Relaxed structures from a DFT study of a Si vacancy near the interface of pseudomorphic Si0.75Ge0.25 on Si(001)

They can include metastable forms and reference structures, such as a clean host or a free molecule. Learned potentials proposed many of the starting structures, and made any amorphous part.

A periodic cell (Ge60Si419), relaxed in HSE06:
479
Lattice="12.174 12.174 0 -12.174 12.174 0 0 0 32.9198" pbc="T T T"
Si -0.611 1.853 0.686
Ge -1.832 5.474 0.707
Si 1.83 6.681 0.7
Si -6.703 7.931 0.695
Si 5.466 7.922 0.695
Ge -3.054 9.138 0.706
Ge 9.119 9.134 0.708
Ge 0.631 10.308 0.683
Si -7.903 11.566 0.707
Si 4.269 11.565 0.708
Si -4.261 12.775 0.678
Si 7.913 12.772 0.68
Si -0.61 14.031 0.686
Si -9.136 15.204 0.703
Si 3.038 15.207 0.704
Si -5.496 16.461 0.68
Si 6.679 16.463 0.681
Ge -1.831 17.649 0.709
Si 1.831 18.859 0.702
Ge 0.63 22.481 0.685
Si -6.066 6.114 2.047
Si 6.105 6.109 2.048
Ge 0.012 0.025 2.085
Si -1.205 3.631 2.102
Si 2.405 4.848 2.055
Si -2.422 7.311 2.116
Si 1.231 8.477 2.103
Si -7.316 9.741 2.082
Si 4.854 9.736 2.081
Si -3.704 10.982 2.083
Si 8.468 10.978 2.084
Ge 0.014 12.201 2.083
Si -8.514 13.389 2.076
Si 3.66 13.389 2.075
Ge -4.865 14.619 2.078
Ge 7.31 14.618 2.078
Si -1.204 15.808 2.104
Si 2.408 17.025 2.057
Si -2.423 19.483 2.118
Si 1.232 20.652 2.106
Ge 4.248 5.495 3.437
Si -4.262 6.712 3.436
Ge 4.252 17.674 3.437
Si -4.265 18.884 3.435
Si -3.01 3.029 3.477
Si 0.603 4.275 3.459
Si -0.592 7.893 3.476
Si -9.132 9.138 3.465
Si 3.039 9.135 3.466
Si -5.505 10.355 3.46
Si 6.666 10.35 3.461
Ge -1.869 11.57 3.497
Ge 10.303 11.568 3.498
Si -10.308 12.785 3.467
Si 1.866 12.786 3.467
Si -6.705 13.97 3.461
Si 5.469 13.97 3.461
Si -3.01 15.204 3.477
Si 0.604 16.451 3.46
Si -0.592 20.067 3.476
Si 3.609 7.318 4.843
Si -4.879 8.519 4.79
Si 7.292 8.513 4.792
Si -1.199 9.709 4.831
Si -9.704 10.976 4.826
Si 2.468 10.975 4.826
Si -6.086 12.178 4.842
Si 6.087 12.176 4.841
Si 3.613 19.497 4.845
Si -1.2 21.881 4.83
Ge 1.21 2.435 4.874
Ge -3.641 4.879 4.856
Si 0.005 6.076 4.859
Si -2.455 13.42 4.899
Si 9.718 13.419 4.899
Ge 1.21 14.61 4.873
Ge -7.305 15.799 4.881
Ge 4.87 15.801 4.88
Ge -3.642 17.053 4.857
Si 0.006 18.252 4.859
Si 1.823 6.679 6.232
Ge -6.692 7.889 6.214
Ge 5.478 7.878 6.214
Ge -3.039 9.081 6.209
Ge 0.621 10.37 6.229
Si -7.912 11.619 6.208
Si 4.261 11.617 6.207
Si -4.289 12.818 6.231
Si 7.885 12.815 6.23
Si 1.823 18.857 6.229
Ge -3.04 21.251 6.207
Ge 0.622 22.542 6.227
Si -0.641 1.825 6.279
Si 3.031 3.048 6.295
Si -1.789 5.463 6.259
Si -0.641 14.002 6.278
Si 3.031 15.225 6.293
Si -5.467 16.425 6.272
Si 6.709 16.427 6.272
Si -1.79 17.639 6.257
Si -1.215 3.649 7.65
Si 2.43 4.875 7.637
Si -2.453 7.247 7.626
Si 1.21 8.497 7.589
Ge -7.289 9.794 7.615
Ge 4.883 9.785 7.608
Ge -3.635 10.98 7.625
Ge 8.542 10.975 7.621
Si -8.516 13.399 7.633
Si 3.657 13.4 7.63
Si -4.872 14.615 7.633
Si 7.303 14.614 7.631
Si -1.218 15.827 7.648
Si 2.428 17.054 7.632
Si -6.097 18.219 7.642
Si 6.079 18.227 7.634
Si -2.453 19.42 7.628
Si 1.209 20.672 7.59
Si 0.002 0.027 7.652
Si -0.001 12.206 7.654
Si 0.616 4.261 9.015
Si 4.26 5.433 9.013
Si -4.272 6.651 8.986
Ge -0.619 7.916 9.011
Ge 3.007 9.139 9.012
Si -5.461 10.368 9.026
Si 6.714 10.353 9.013
Si -1.798 11.582 9.039
Si 10.381 11.572 9.034
Si -10.339 12.802 9.003
Si 1.833 12.808 9.003
Si -6.697 14.03 9
Si 5.477 14.029 8.995
Si -3.05 15.208 9.01
Si 9.127 15.201 9.01
Si 0.611 16.444 9.011
Si 4.26 17.62 9
Si -4.27 18.82 8.988
Ge -0.619 20.09 9.014
Ge 3.005 21.319 9.014
Si 1.256 2.447 10.377
Si -3.69 4.844 10.363
Si 0.029 6.074 10.393
Ge 3.664 7.264 10.427
Ge -4.863 8.506 10.394
Ge 7.32 8.502 10.393
Si -1.223 9.764 10.42
Si -9.799 10.986 10.392
Si 2.375 10.986 10.383
Ge -6.051 12.216 10.414
Ge 6.124 12.199 10.392
Si -2.444 13.394 10.386
Si 9.739 13.381 10.381
Si 1.248 14.634 10.371
Si -7.312 15.806 10.418
Si 4.861 15.822 10.396
Si -3.691 17.018 10.373
Si 0.024 18.251 10.4
Ge 3.655 19.442 10.425
Si -1.218 21.935 10.428
Ge -1.853 5.51 11.743
Ge -0.577 1.785 11.768
Si 1.81 6.665 11.808
Si -6.68 7.872 11.817
Si 5.506 7.87 11.818
Si -3.038 9.169 11.793
Si 9.143 9.158 11.8
Si 0.605 10.341 11.778
Ge -7.955 11.576 11.788
Ge 4.222 11.578 11.773
Si -4.212 12.832 11.83
Si 7.966 12.793 11.804
Ge -0.587 13.98 11.766
Si -9.136 15.201 11.799
Si 3.033 15.24 11.774
Si -5.485 16.433 11.78
Si 6.686 16.431 11.762
Ge -1.857 17.687 11.757
Si 1.803 18.849 11.813
Si 0.609 22.512 11.792
Si -2.476 7.341 13.149
Si 1.238 8.522 13.132
Si 3.601 13.42 13.148
Si 7.331 14.625 13.126
Ge -1.214 3.658 13.184
Si 2.449 4.855 13.167
Ge -7.303 9.709 13.214
Ge 4.884 9.713 13.201
Si -3.645 10.981 13.171
Si 8.544 10.963 13.182
Si 0.006 12.134 13.171
Si -8.58 13.381 13.208
Si -4.834 14.665 13.188
Ge -1.22 15.844 13.208
Si 2.435 17.047 13.177
Si -6.069 18.237 13.19
Si 6.093 18.233 13.174
Si -2.473 19.515 13.171
Si 1.233 20.695 13.153
Si 0.013 24.294 13.197
Si 0.652 4.244 14.539
Si 4.264 5.476 14.543
Si -4.265 6.701 14.535
Ge -0.62 7.947 14.523
Si -1.824 11.569 14.534
Si 1.822 12.749 14.522
Ge 5.476 14.004 14.508
Si 9.097 15.245 14.543
Si 4.259 17.65 14.544
Si 3.014 9.106 14.56
Si -5.442 10.36 14.568
Si 6.739 10.359 14.572
Si 10.368 11.536 14.562
Si -10.364 12.679 14.603
Ge -6.697 14.004 14.553
Si -3.063 15.317 14.625
Si 0.635 16.45 14.565
Si -4.26 18.888 14.568
Ge -0.621 20.12 14.554
Si 3.009 21.266 14.591
Ge 1.232 2.4 15.94
Si -3.654 4.887 15.911
Ge 0.021 6.066 15.938
Si 3.648 7.295 15.913
Si -4.851 8.522 15.909
Si 7.307 8.526 15.937
Si -1.231 9.78 15.933
Si 2.422 10.944 15.905
Si -6.101 12.145 15.944
Si 6.068 12.161 15.914
Ge -2.459 13.412 15.932
Ge 9.717 13.394 15.918
Ge 1.23 14.591 15.927
Si 4.889 15.846 15.911
Si -7.291 15.862 15.943
Si 3.666 19.464 15.936
Si -9.801 10.842 16.028
Si -3.603 17.164 16.037
Ge 0.02 18.265 16
Si -1.231 21.925 15.996
Si -0.612 1.787 17.331
Si -1.842 5.448 17.302
Si 1.86 6.705 17.317
Si -6.675 7.914 17.271
Si 5.467 7.922 17.272
Si -3.041 9.127 17.288
Si 9.102 9.167 17.333
Si 0.598 10.376 17.284
Si -7.936 11.534 17.296
Si 4.246 11.546 17.268
Si -4.302 12.771 17.32
Si 7.846 12.809 17.285
Si -0.624 14.044 17.331
Si -9.091 15.225 17.316
Si 3.109 15.186 17.28
Si -5.463 16.469 17.303
Si 6.701 16.458 17.276
Si 1.894 18.837 17.36
Si -1.798 17.845 17.51
Si 0.555 22.33 17.485
Si -6.07 6.097 18.643
Si 6.087 6.118 18.646
Si -2.426 7.296 18.644
Si 1.213 8.542 18.644
Si -7.309 9.714 18.643
Si 4.85 9.736 18.64
Si 8.454 11.006 18.63
Si 3.669 13.368 18.642
Si 7.288 14.633 18.643
Si 2.505 16.983 18.638
Si -1.219 3.627 18.666
Si 2.448 4.871 18.668
Si -3.665 10.945 18.659
Si -0.01 12.199 18.659
Si -8.519 13.376 18.655
Si -4.871 14.625 18.656
Si -1.21 15.887 18.687
Si -0.019 24.286 18.679
Si -2.361 19.794 18.968
Si 1.148 20.393 18.961
Si 0.612 4.255 20.013
Si 4.271 5.493 20.022
Si -4.247 6.693 20.008
Si -0.606 7.913 20.004
Si 3.029 9.144 20.01
Si -5.489 10.332 20.016
Si 6.661 10.353 20.011
Si 10.288 11.535 19.989
Si -1.835 11.57 20.011
Si -10.355 12.758 20.007
Si 1.828 12.802 20.001
Si -6.695 14 20.012
Si 5.479 14 20.009
Si -3.043 15.241 20.016
Si 9.123 15.198 20.01
Si 0.663 16.465 19.989
Si 4.296 17.645 20.015
Si -4.283 18.933 20.03
Si 3.063 21.251 20.031
Si 0.201 18.516 21.054
Si -1.423 21.658 21.055
Si -9.768 10.91 21.348
Si -3.627 17.096 21.347
Si 1.221 2.42 21.361
Si -3.651 4.858 21.366
Si -0.007 6.082 21.366
Si 3.621 7.31 21.37
Si -4.843 8.519 21.373
Si 7.214 8.531 21.399
Si -1.211 9.744 21.364
Si 2.431 10.975 21.367
Si -6.101 12.164 21.366
Si 6.076 12.179 21.371
Si -2.444 13.403 21.364
Si 9.723 13.367 21.369
Si 1.229 14.631 21.367
Si -7.288 15.835 21.368
Si 4.883 15.821 21.373
Si 3.737 19.471 21.396
Si -1.703 17.815 22.52
Si 0.482 22.361 22.521
Si -0.614 1.799 22.708
Si -1.827 5.465 22.724
Si 1.806 6.696 22.73
Si -3.026 9.132 22.73
Si 9.081 9.127 22.681
Si 0.607 10.364 22.724
Si -7.94 11.547 22.715
Si 4.252 11.574 22.731
Si -4.269 12.781 22.722
Si 7.9 12.783 22.729
Si -0.607 14.027 22.707
Si -9.126 15.218 22.718
Si 3.054 15.217 22.726
Si 6.704 16.429 22.733
Si -5.452 16.455 22.717
Si 1.871 18.876 22.679
Si -6.64 7.911 22.752
Si 5.417 7.916 22.753
Si -1.18 15.934 23.967
Si -2.422 19.49 24.022
Si 1.201 20.685 24.023
Si -0.042 24.241 23.968
Si -1.217 3.631 24.077
Si 2.43 4.866 24.08
Si -6.067 6.078 24.1
Si 6.079 6.089 24.083
Si -2.43 7.296 24.085
Si 1.209 8.532 24.085
Si -7.3 9.739 24.081
Si 4.846 9.75 24.099
Si -3.65 10.96 24.084
Si 8.516 10.955 24.066
Si -0.004 12.197 24.077
Si -8.529 13.381 24.069
Si 3.651 13.395 24.09
Si -4.864 14.62 24.07
Si 7.304 14.606 24.092
Si 2.437 17.046 24.061
Si 0.604 4.251 25.436
Si 4.256 5.474 25.441
Si -0.611 7.914 25.446
Si 6.693 10.342 25.433
Si -5.477 10.351 25.442
Si 10.346 11.549 25.417
Si -1.824 11.579 25.439
Si -10.385 12.729 25.369
Si 1.82 12.792 25.443
Si -6.697 14 25.427
Si 5.477 14 25.447
Si 9.134 15.209 25.445
Si -3.01 15.272 25.37
Si 0.608 16.454 25.414
Si 4.259 17.657 25.43
Si -4.243 18.868 25.407
Si -0.611 20.088 25.409
Si 3.024 21.307 25.405
Si -4.247 6.689 25.455
Si 3.027 9.139 25.454
Si 1.201 2.396 26.759
Si -3.646 4.859 26.81
Si -0.001 6.081 26.8
Si 3.649 7.304 26.797
Si -4.868 8.522 26.8
Si 7.317 8.515 26.781
Si -1.22 9.747 26.8
Si -9.745 10.952 26.776
Si 2.425 10.967 26.807
Si -6.085 12.181 26.794
Si 6.087 12.169 26.799
Si -2.42 13.435 26.763
Si 9.745 13.378 26.792
Si 1.21 14.627 26.788
Si -7.311 15.818 26.793
Si 4.865 15.83 26.796
Si -3.651 17.048 26.779
Si -0.006 18.27 26.785
Si 3.638 19.485 26.777
Si -1.215 21.906 26.785
Si -6.705 7.912 28.143
Si 5.486 7.907 28.143
Si -7.919 11.567 28.145
Si -4.251 12.808 28.134
Si -9.144 15.194 28.134
Si -5.48 16.431 28.145
Si -1.83 17.652 28.148
Si 1.821 18.875 28.149
Si 0.61 22.52 28.147
Si -0.608 1.82 28.155
Si -1.824 5.472 28.166
Si 1.826 6.693 28.158
Si -3.045 9.138 28.162
Si 0.604 10.352 28.165
Si 4.258 11.567 28.161
Si 7.913 12.777 28.155
Si -0.607 14.015 28.155
Si 3.039 15.226 28.154
Si 6.691 16.432 28.16
Si -3.04 21.304 28.152
Si -1.215 3.646 29.526
Si 2.431 4.855 29.503
Si 6.08 6.081 29.508
Si -2.44 7.304 29.516
Si 1.22 8.522 29.519
Si -7.305 9.738 29.503
Si 4.876 9.731 29.506
Si -3.649 10.978 29.507
Si 8.523 10.955 29.519
Si -12.169 12.169 29.514
Si 0.001 12.184 29.516
Si -8.526 13.389 29.516
Si 3.65 13.399 29.519
Si -4.873 14.612 29.516
Si 7.299 14.602 29.519
Si -1.219 15.834 29.524
Si 2.433 17.052 29.514
Si 6.073 18.262 29.512
Si -2.44 19.474 29.511
Si 1.22 20.7 29.514
Si 0.617 4.259 30.881
Si 4.253 5.47 30.875
Si -4.275 6.7 30.87
Si -0.611 7.908 30.87
Si -9.12 9.126 30.875
Si 3.056 9.122 30.875
Si 6.691 10.348 30.876
Si -5.482 10.359 30.864
Si -1.824 11.58 30.875
Si 10.352 11.571 30.875
Si -10.347 12.78 30.882
Si 1.827 12.786 30.883
Si -6.701 14.001 30.883
Si 5.473 14.001 30.89
Si -3.05 15.217 30.881
Si 9.124 15.211 30.881
Si 0.615 16.442 30.881
Si 4.254 17.656 30.887
Si -4.273 18.869 30.869
Si -0.611 20.082 30.865
Si 1.22 2.434 32.246
Si -3.681 4.867 32.225
Si 0.02 6.095 32.235
Si -4.9 8.523 32.225
Si 7.273 8.513 32.231
Si -1.221 9.738 32.209
Si -9.699 10.959 32.231
Si 2.476 10.96 32.227
Si -6.089 12.173 32.245
Si 6.085 12.17 32.248
Si 1.22 14.614 32.246
Si -7.318 15.825 32.25
Si -3.68 17.042 32.228
Si 0.02 18.274 32.237
Si -1.222 21.908 32.211
Si 3.648 7.296 32.25
Si -2.432 13.397 32.251
Si 9.742 13.39 32.25
Si 4.856 15.829 32.253
Si 3.65 19.481 32.257

A periodic cell (Ge60Si419, charge -1, net moment 1 μB), relaxed in HSE06:
479
Lattice="12.174 12.174 0 -12.174 12.174 0 0 0 32.9198" pbc="T T T"
Si -0.612 1.85 0.686
Ge -1.834 5.47 0.707
Si 1.827 6.678 0.7
Si -6.707 7.925 0.699
Si 5.464 7.919 0.695
Ge -3.058 9.133 0.707
Ge 9.117 9.131 0.707
Ge 0.628 10.304 0.684
Si -7.907 11.562 0.708
Si 4.268 11.561 0.708
Si -4.264 12.771 0.679
Si 7.913 12.769 0.68
Si -0.611 14.027 0.685
Si -9.139 15.2 0.703
Si 3.037 15.203 0.704
Si -5.499 16.458 0.679
Si 6.678 16.459 0.681
Ge -1.833 17.646 0.708
Si 1.828 18.855 0.702
Ge 0.628 22.478 0.685
Si -6.067 6.109 2.048
Si 6.105 6.107 2.047
Ge 0.013 0.023 2.086
Si -1.205 3.629 2.102
Si 2.405 4.846 2.055
Si -2.423 7.308 2.116
Si 1.231 8.474 2.104
Si -7.317 9.738 2.083
Si 4.855 9.734 2.08
Si -3.705 10.979 2.084
Si 8.469 10.976 2.084
Ge 0.013 12.198 2.083
Si -8.515 13.387 2.076
Si 3.66 13.387 2.075
Ge -4.865 14.616 2.078
Ge 7.31 14.616 2.078
Si -1.204 15.805 2.102
Si 2.407 17.023 2.057
Si -2.423 19.482 2.117
Si 1.232 20.65 2.106
Ge 4.248 5.496 3.436
Si -4.263 6.712 3.436
Ge 4.25 17.673 3.438
Si -4.264 18.884 3.434
Si -3.01 3.029 3.477
Si 0.603 4.275 3.459
Si -0.592 7.893 3.476
Si -9.133 9.138 3.466
Si 3.039 9.135 3.465
Si -5.505 10.355 3.461
Si 6.667 10.351 3.459
Ge -1.869 11.57 3.497
Ge 10.304 11.568 3.498
Si -10.308 12.785 3.468
Si 1.866 12.785 3.467
Si -6.705 13.97 3.461
Si 5.469 13.97 3.461
Si -3.01 15.204 3.476
Si 0.604 16.451 3.459
Si -0.592 20.067 3.476
Si 3.612 7.32 4.842
Si -4.877 8.52 4.791
Si 7.295 8.516 4.789
Si -1.198 9.711 4.831
Si -9.703 10.977 4.827
Si 2.469 10.976 4.826
Si -6.084 12.179 4.843
Si 6.088 12.177 4.841
Si 3.614 19.498 4.845
Si -1.198 21.883 4.831
Ge 1.212 2.436 4.874
Ge -3.64 4.88 4.856
Si 0.007 6.078 4.859
Si -2.453 13.422 4.899
Si 9.72 13.42 4.899
Ge 1.211 14.611 4.873
Ge -7.303 15.801 4.88
Ge 4.871 15.801 4.88
Ge -3.64 17.055 4.855
Si 0.007 18.253 4.859
Si 1.825 6.684 6.231
Ge -6.691 7.893 6.215
Ge 5.481 7.885 6.211
Ge -3.037 9.085 6.209
Ge 0.623 10.373 6.23
Si -7.909 11.623 6.208
Si 4.262 11.621 6.207
Si -4.286 12.822 6.23
Si 7.886 12.819 6.229
Si 1.824 18.861 6.23
Ge -3.038 21.255 6.207
Ge 0.623 22.546 6.228
Si -0.639 1.828 6.278
Si 3.033 3.053 6.294
Si -1.788 5.467 6.258
Si -0.639 14.005 6.279
Si 3.031 15.228 6.293
Si -5.464 16.43 6.271
Si 6.709 16.43 6.271
Si -1.788 17.642 6.257
Si -1.212 3.654 7.647
Si 2.435 4.882 7.635
Si -2.449 7.251 7.625
Si 1.214 8.502 7.59
Ge -7.285 9.799 7.616
Ge 4.886 9.791 7.608
Ge -3.63 10.985 7.624
Ge 8.544 10.979 7.621
Si -8.512 13.405 7.633
Si 3.658 13.404 7.63
Si -4.867 14.62 7.632
Si 7.304 14.618 7.63
Si -1.215 15.831 7.648
Si 2.43 17.058 7.632
Si -6.09 18.228 7.636
Si 6.082 18.231 7.634
Si -2.449 19.425 7.628
Si 1.213 20.677 7.591
Si 0.004 0.033 7.652
Si 0.003 12.21 7.655
Si 0.619 4.27 9.012
Si 4.268 5.447 9.006
Si -4.267 6.656 8.984
Ge -0.615 7.923 9.012
Ge 3.011 9.147 9.015
Si -5.455 10.376 9.025
Si 6.716 10.36 9.014
Si -1.794 11.589 9.04
Si 10.381 11.579 9.035
Si -10.336 12.81 9.001
Si 1.836 12.814 9.005
Si -6.691 14.039 8.997
Si 5.477 14.036 8.994
Si -3.046 15.215 9.011
Si 9.13 15.208 9.006
Si 0.614 16.45 9.012
Si 4.262 17.626 9
Si -4.266 18.827 8.988
Ge -0.616 20.096 9.015
Ge 3.009 21.325 9.014
Si 1.261 2.459 10.372
Si -3.684 4.85 10.36
Si 0.034 6.082 10.393
Ge 3.671 7.273 10.429
Ge -4.854 8.513 10.391
Ge 7.325 8.509 10.394
Si -1.217 9.772 10.422
Si -9.793 10.996 10.39
Si 2.381 10.994 10.387
Ge -6.041 12.227 10.412
Ge 6.123 12.208 10.391
Si -2.437 13.402 10.388
Si 9.738 13.391 10.379
Si 1.252 14.641 10.373
Si -7.298 15.825 10.407
Si 4.863 15.828 10.396
Si -3.683 17.027 10.373
Si 0.029 18.258 10.401
Ge 3.66 19.449 10.425
Si -1.214 21.944 10.428
Ge -1.849 5.519 11.742
Ge -0.575 1.799 11.76
Si 3.05 3.056 11.78
Si 1.815 6.678 11.807
Si -6.671 7.881 11.811
Si 5.514 7.878 11.822
Si -3.032 9.178 11.793
Si 9.146 9.168 11.8
Si 0.611 10.352 11.782
Ge -7.946 11.589 11.782
Ge 4.226 11.585 11.78
Si -4.205 12.845 11.833
Si 7.962 12.806 11.803
Ge -0.583 13.992 11.771
Si 3.036 15.249 11.777
Si -5.476 16.445 11.782
Si 6.692 16.438 11.759
Ge -1.851 17.698 11.759
Si 1.808 18.858 11.814
Si 0.614 22.522 11.789
Si -2.471 7.35 13.149
Si 1.246 8.533 13.135
Si 7.327 14.636 13.13
Ge -1.211 3.668 13.184
Si 2.457 4.87 13.165
Ge -7.293 9.719 13.204
Ge 4.894 9.72 13.209
Si -3.638 10.991 13.171
Si 8.543 10.978 13.176
Si 0.012 12.145 13.176
Si -8.559 13.418 13.178
Si 3.603 13.429 13.153
Si -4.819 14.681 13.193
Ge -1.211 15.858 13.214
Si 2.44 17.056 13.18
Si -6.058 18.247 13.195
Si 6.101 18.24 13.168
Si -2.466 19.527 13.173
Si 1.239 20.706 13.152
Si 0.019 24.312 13.185
Si -3.077 3.082 14.543
Si 0.656 4.259 14.536
Si 4.272 5.486 14.545
Si -4.261 6.711 14.533
Ge -0.615 7.958 14.523
Si -1.819 11.581 14.538
Si 10.368 11.553 14.546
Si 1.825 12.762 14.531
Ge -6.686 14.02 14.549
Ge 5.472 14.018 14.521
Si 4.269 17.664 14.539
Si 3.023 9.114 14.567
Si -5.436 10.37 14.565
Si 6.751 10.365 14.581
Si -10.339 12.73 14.554
Si -3.051 15.336 14.636
Si 0.641 16.467 14.573
Si -4.247 18.896 14.577
Ge -0.615 20.133 14.554
Si 3.022 21.282 14.578
Ge 1.239 2.417 15.932
Si -3.657 4.896 15.912
Ge 0.025 6.077 15.938
Si 3.663 7.303 15.92
Si -4.849 8.531 15.908
Si -1.227 9.789 15.935
Si 2.427 10.953 15.909
Si -6.088 12.16 15.941
Si 6.071 12.169 15.917
Ge -2.449 13.426 15.938
Ge 9.719 13.404 15.915
Ge 1.232 14.607 15.936
Si -7.279 15.874 15.945
Si 4.876 15.864 15.924
Si 3.668 19.472 15.926
Si 7.335 8.536 15.95
Si -9.765 10.914 15.953
Ge 0.035 18.286 16.009
Si -1.218 21.957 15.977
Si -3.578 17.184 16.059
Si -0.609 1.809 17.324
Si -1.843 5.461 17.301
Si 1.868 6.71 17.319
Si -6.676 7.926 17.265
Si 5.487 7.929 17.279
Si -3.039 9.137 17.286
Si 9.141 9.165 17.349
Si 0.602 10.382 17.288
Si -7.923 11.548 17.281
Si 4.248 11.561 17.275
Si -4.293 12.782 17.32
Si 7.851 12.813 17.287
Si -0.62 14.057 17.342
Si -9.084 15.233 17.312
Si 3.088 15.232 17.307
Si -5.45 16.479 17.308
Si 6.698 16.467 17.279
Si 1.894 18.909 17.36
Si 0.619 22.429 17.372
Si -1.769 17.87 17.543
Si -6.084 6.105 18.644
Si -2.432 7.304 18.645
Si 1.215 8.544 18.646
Si -7.306 9.727 18.64
Si 4.855 9.744 18.643
Si 8.465 11.007 18.627
Si -8.517 13.38 18.649
Si 3.662 13.389 18.645
Si 7.287 14.637 18.643
Si -1.22 3.641 18.661
Si 2.457 4.875 18.669
Si 6.114 6.125 18.661
Si -3.657 10.954 18.659
Si -0.005 12.204 18.664
Si -4.868 14.63 18.661
Si -1.203 15.895 18.708
Si 2.455 17.039 18.663
Si -0.013 24.305 18.651
Si 1.105 20.569 18.819
Si -2.283 19.832 19.03
Si 0.614 4.257 20.01
Si 4.285 5.491 20.023
Si -4.256 6.692 20.006
Si -0.608 7.913 20.004
Si 3.035 9.138 20.012
Si -5.484 10.335 20.007
Si 6.672 10.35 20.011
Si 10.312 11.506 19.978
Si -1.83 11.572 20.013
Si -10.357 12.759 19.997
Si 1.831 12.795 20.012
Si -6.696 13.998 20.011
Si 5.477 14.004 20.012
Si -3.044 15.242 20.025
Si 9.127 15.192 20.007
Si 4.276 17.655 20.015
Si -4.241 18.933 20.041
Si 3.032 21.264 19.97
Si 0.635 16.478 20.051
Si -1.408 21.577 20.991
Si 0.034 18.442 21.193
Si -9.772 10.9 21.327
Si 1.215 2.415 21.355
Si -3.656 4.853 21.361
Si -0.009 6.08 21.364
Si 3.625 7.303 21.372
Si -4.867 8.514 21.369
Si 7.222 8.523 21.402
Si -1.22 9.739 21.366
Si 2.431 10.963 21.369
Si -6.105 12.159 21.363
Si 6.076 12.175 21.368
Si 9.731 13.346 21.353
Si -2.446 13.399 21.37
Si 1.222 14.619 21.37
Si -7.297 15.826 21.372
Si 4.87 15.825 21.371
Si -3.637 17.08 21.376
Si 3.662 19.478 21.37
Si 0.478 22.324 22.488
Si -1.742 17.705 22.633
Si -0.616 1.784 22.701
Si -1.831 5.457 22.72
Si 1.807 6.688 22.729
Si -6.69 7.901 22.725
Si -3.042 9.122 22.726
Si 0.604 10.35 22.726
Si -7.951 11.537 22.704
Si 4.253 11.565 22.731
Si -4.275 12.773 22.723
Si 7.907 12.768 22.722
Si -0.61 14.008 22.722
Si -9.135 15.208 22.716
Si 3.046 15.21 22.731
Si -5.467 16.439 22.724
Si 6.697 16.424 22.727
Si 1.814 18.834 22.68
Si -3.068 21.274 22.666
Si 5.421 7.908 22.753
Si -0.045 24.211 23.944
Si -1.216 15.864 24.041
Si -2.439 19.462 24.04
Si 1.191 20.662 24.015
Si -1.22 3.618 24.07
Si 2.425 4.856 24.079
Si 6.074 6.078 24.088
Si -2.437 7.288 24.081
Si 1.207 8.52 24.086
Si -7.313 9.729 24.073
Si 4.847 9.741 24.098
Si -3.658 10.949 24.084
Si 8.524 10.93 24.052
Si -0.008 12.178 24.083
Si -8.538 13.367 24.064
Si 3.649 13.387 24.09
Si -4.876 14.603 24.079
Si 7.303 14.595 24.082
Si 2.432 17.039 24.071
Si 6.087 18.25 24.086
Si 0.598 4.239 25.433
Si 4.249 5.465 25.442
Si -4.262 6.682 25.443
Si -0.616 7.902 25.444
Si -5.489 10.338 25.437
Si 6.698 10.33 25.428
Si 10.346 11.537 25.408
Si -1.831 11.562 25.444
Si -10.397 12.71 25.357
Si 1.818 12.782 25.445
Si -6.711 13.984 25.428
Si 5.478 13.989 25.444
Si -3.036 15.223 25.418
Si 9.129 15.2 25.439
Si 0.604 16.433 25.428
Si 4.255 17.64 25.435
Si -4.255 18.858 25.423
Si -0.62 20.075 25.409
Si 3.011 21.293 25.398
Si 3.026 9.129 25.453
Si 1.196 2.38 26.751
Si -3.655 4.853 26.801
Si -0.006 6.069 26.798
Si 3.643 7.295 26.798
Si -4.875 8.512 26.797
Si 7.307 8.506 26.789
Si -1.225 9.732 26.802
Si -9.753 10.939 26.771
Si 2.423 10.957 26.808
Si -6.096 12.166 26.795
Si 6.088 12.157 26.794
Si -2.437 13.398 26.794
Si 9.743 13.366 26.783
Si 1.209 14.612 26.798
Si -7.317 15.807 26.793
Si 4.867 15.818 26.799
Si -3.661 17.032 26.79
Si -0.011 18.258 26.786
Si 3.633 19.474 26.774
Si -1.221 21.895 26.782
Si -0.613 1.81 28.15
Si -6.712 7.903 28.141
Si 5.477 7.9 28.148
Si -7.93 11.555 28.144
Si -9.152 15.183 28.13
Si 1.817 18.865 28.148
Si 0.603 22.51 28.145
Si -1.832 5.463 28.161
Si 1.82 6.684 28.157
Si -3.052 9.126 28.161
Si 0.601 10.342 28.165
Si 4.259 11.558 28.159
Si -4.268 12.781 28.152
Si 7.913 12.767 28.151
Si -0.612 14 28.162
Si 3.041 15.213 28.158
Si -5.489 16.42 28.152
Si 6.69 16.422 28.161
Si -1.835 17.641 28.151
Si -3.045 21.296 28.152
Si -1.219 3.637 29.521
Si 2.426 4.846 29.5
Si 6.073 6.072 29.512
Si -2.445 7.293 29.515
Si 1.216 8.514 29.519
Si -7.311 9.728 29.503
Si 4.871 9.725 29.509
Si 8.52 10.948 29.518
Si -3.658 10.958 29.518
Si -0.001 12.172 29.521
Si -8.531 13.38 29.514
Si 3.651 13.389 29.521
Si -4.88 14.599 29.52
Si 7.301 14.593 29.518
Si -1.223 15.824 29.526
Si 2.432 17.044 29.513
Si 6.07 18.253 29.51
Si -2.445 19.466 29.511
Si 1.216 20.691 29.512
Si 0.002 24.335 29.511
Si 0.612 4.253 30.878
Si 4.246 5.463 30.876
Si -4.28 6.692 30.87
Si -0.616 7.901 30.869
Si 3.051 9.116 30.877
Si -5.491 10.346 30.872
Si 6.689 10.342 30.876
Si -1.829 11.57 30.878
Si 10.349 11.565 30.874
Si -10.352 12.773 30.881
Si 1.826 12.778 30.884
Si -6.708 13.993 30.885
Si 5.474 13.994 30.89
Si -3.055 15.209 30.881
Si 9.123 15.203 30.88
Si 0.613 16.435 30.88
Si 4.251 17.649 30.886
Si -4.277 18.863 30.87
Si -0.614 20.075 30.865
Si 3.048 21.293 30.875
Si 1.218 2.429 32.245
Si -3.683 4.861 32.224
Si 0.017 6.089 32.234
Si -4.904 8.513 32.229
Si 7.271 8.508 32.231
Si -1.224 9.731 32.211
Si -9.702 10.954 32.23
Si 2.474 10.954 32.23
Si -6.093 12.166 32.246
Si 6.085 12.165 32.249
Si 1.219 14.608 32.245
Si -3.683 17.036 32.228
Si 0.018 18.268 32.236
Si -1.223 21.903 32.21
Si 3.645 7.291 32.251
Si -2.435 13.39 32.252
Si 9.742 13.385 32.25
Si -7.322 15.819 32.251
Si 4.855 15.823 32.252
Si 3.647 19.474 32.257
